Relaxed surfaces of MoAsSn15Ge16Si31 (P1)

Miller indices refer to the conventional cell with roughly a = 11.5 Å, b = 11.5 Å, c = 11.5 Å, alpha = 89.8°, beta = 89.6°, gamma = 89.6°. A slab's termination, or an adsorbate's site, needn't be the most stable one. Unless it was free, the lattice is the bulk crystal's, which may come from another functional.

A (100) slab (1 As, 16 Ge, 1 Mo, 31 Si and 15 Sn atoms, net moment 1 μB), relaxed in r2SCAN with the first 32 atoms held:
64
Lattice="11.4975 0 0 0.0359 11.5563 0 0 0 24.8885" pbc="T T F"
Si 10.063 4.335 10.194
Si 7.181 1.269 10.328
Si 7.218 7.078 10.332
Si 1.43 7.38 10.32
Mo 10.358 10.381 10.295
Si 1.425 1.568 10.446
Si 4.325 4.337 10.499
Si 4.347 10.108 10.493
Sn 8.723 8.716 11.683
Ge 5.755 -0.001 11.793
Ge 2.905 2.906 11.82
Sn 8.651 2.859 11.769
Sn 0.017 5.788 11.79
Ge 5.772 5.797 11.78
Ge 2.855 8.711 11.762
As 0.142 0.178 11.99
Si 4.349 1.461 13.097
Si 4.327 7.269 13.072
Si 1.472 4.217 13.246
Si 7.227 4.494 13.229
Si 1.466 10.072 13.241
Si 7.268 10.263 13.196
Si 10.166 1.479 13.396
Si 10.073 7.258 13.363
Ge 8.673 0.006 14.646
Sn 2.91 0.049 14.712
Ge 0.058 2.935 14.711
Sn 5.787 2.92 14.689
Sn 2.92 5.816 14.683
Ge 8.664 5.799 14.673
Sn 5.809 8.696 14.656
Ge 11.514 8.718 14.651
Si 4.958 6.776 7.23
Si 3.69 2.085 7.388
Si 8.04 9.693 7.705
Si 10.568 0.811 7.787
Si 2.125 3.564 8.228
Si 6.575 5.355 8.165
Ge 0.312 8.47 8.481
Si 0.617 10.767 8.576
Ge 8.788 5.917 8.839
Si 9.529 8.251 8.765
Sn 5.869 8.691 8.831
Sn 2.944 0.133 8.948
Ge 11.476 2.783 8.949
Sn 5.735 2.928 8.852
Sn 3.063 5.904 8.864
Ge 8.653 0.051 8.989
Si 10.08 4.356 16.035
Si 10.111 10.14 16.028
Si 7.337 1.388 16.123
Si 7.308 7.16 16.142
Si 1.397 7.37 16.117
Si 1.391 1.565 16.191
Si 4.355 4.375 16.354
Si 4.381 10.137 16.358
Ge 6.542 10.882 17.035
Ge 2.199 3.638 17.078
Ge 6.507 5.114 17.086
Ge 2.216 9.407 17.053
Sn 8.439 3.186 17.832
Sn 0.261 5.552 17.782
Sn 8.443 8.978 17.801
Sn 0.277 11.292 17.828

A (111) slab (2 As, 32 Ge, 2 Mo, 62 Si and 30 Sn atoms, net moment 0.5 μB), relaxed in r2SCAN with the first 48 atoms held:
128
Lattice="16.2676 0 0 -8.1114 14.1111 0 0 0 28.0481" pbc="T T F"
Ge -0.042 2.36 13.04
Sn 12.149 2.371 13.044
Ge -2.015 5.933 13.048
Sn 1.971 5.914 13.044
Sn -4.048 9.435 13.032
Ge 8.1 9.399 13.039
Sn -6.124 12.946 13.037
Ge -2.044 12.88 13.045
Ge 2.006 12.897 13.045
Sn 6.082 12.945 13.038
Ge 4.016 2.346 13.071
Sn 8.086 2.352 13.079
Sn 6.061 5.889 13.08
Ge 10.148 5.894 13.078
Ge 3.987 9.428 13.052
As 0.015 9.413 13.363
Si 5.958 1.082 13.818
Si 1.976 1.299 13.826
Si -0.135 4.642 13.82
Si 12.201 4.868 13.815
Si 10.062 8.186 13.809
Si 6.042 8.369 13.82
Si 3.948 11.708 13.819
Si 14.29 1.254 13.946
Si 8.117 11.622 13.941
Si -0.009 11.807 13.868
Si 10.116 1.032 13.989
Si 4.018 4.596 13.994
Si 8.216 4.775 13.995
Si -1.978 8.171 14.031
Si -3.988 11.83 13.997
Si 2.056 8.325 14.059
Ge 14.244 1.172 16.337
Ge 8.17 11.804 16.325
Sn 1.888 1.129 16.422
Sn 6.051 1.17 16.411
Ge 10.137 1.179 16.406
Sn -0.012 4.701 16.418
Ge 4.042 4.708 16.41
Ge 8.116 4.713 16.406
Sn 12.2 4.713 16.408
Sn 10.171 8.237 16.405
Sn 6.091 8.265 16.416
Ge -4.071 11.77 16.417
Sn 4.077 11.777 16.414
Ge -2.035 8.245 16.452
Ge 2.023 8.241 16.461
Sn 0.005 11.762 16.456
Si 8.242 10.735 7.737
Si 7.402 12.905 8.168
Si 5.047 12.649 8.255
Sn -2.004 3.694 9.123
Sn 4.121 0.07 9.184
Sn 8.134 7.159 9.174
Ge 4.075 7.169 9.326
Sn 6.142 10.538 9.64
Ge 9.878 10.835 9.685
Sn 8.096 0.022 9.771
Ge 0.151 0.186 9.845
Ge 12.207 0.173 9.789
Sn 1.989 10.643 9.952
Ge 10.177 3.609 10.15
Ge 0.005 7.228 10.131
Ge -2.07 10.621 10.124
Sn 2.067 3.67 10.244
Sn -4.089 7.174 10.203
Ge 6.068 3.793 10.301
Si -4.267 9.72 10.265
Si 8.092 2.533 10.435
Si 12.258 2.502 10.373
Si 5.997 6.134 10.396
Si 2.142 6.205 10.402
Si -6.02 13.067 10.49
Si 6.178 13.181 10.476
Si 4.215 2.314 10.641
Si -0.178 2.44 10.589
Si -1.899 5.892 10.629
Si 4.043 9.218 10.596
Si -2.159 12.949 10.63
Si 2.2 13.104 10.648
Si 9.971 5.918 10.651
Si 8.276 9.374 10.674
Mo -0.118 9.466 10.849
Si 12.183 0.213 17.11
Si 6.068 3.662 17.103
Si 14.164 3.37 17.198
Si 10.015 3.478 17.182
Si -6.126 10.689 17.182
Si 4.025 6.948 17.329
Si 0.005 7.158 17.268
Si -2.149 10.533 17.259
Si 8.3 0.054 17.412
Si 2.221 3.511 17.389
Si 8.213 6.893 17.392
Si 6.327 10.653 17.389
Si -4.016 13.967 17.398
Si -3.89 7.089 17.466
Si 2.11 10.438 17.457
Mo 7.803 14.087 18.015
Si -0.517 2.137 19.429
Si 5.18 6.484 19.544
Si 7.459 9.89 19.493
Si -6.697 13.194 19.491
Si -2.607 13.412 19.541
Si 3.208 2.83 19.566
Ge 13.705 3.482 19.583
Sn 5.599 3.907 19.63
Si -2.767 5.958 19.567
Si 9.478 6.409 19.553
Si 5.946 13.404 19.572
Si 1.269 13.516 19.573
Sn 11.777 0.572 19.697
Ge 1.111 3.921 19.719
Ge 7.359 7.511 19.741
Si 3.131 10.129 19.671
Ge 0.943 11.134 19.732
Ge 3.401 0.388 19.766
Sn 9.685 3.776 19.767
Ge 11.679 7.639 19.803
Sn 10.003 10.605 19.845
Ge 5.43 11.074 19.817
Ge 7.447 0.715 19.923
Sn -0.064 6.545 19.863
Sn -1.968 10.764 19.903
Sn 2.878 7.532 20.039
As 15.95 0.149 20.81
Si 7.546 2.805 21.017
Si 11.854 2.82 20.999
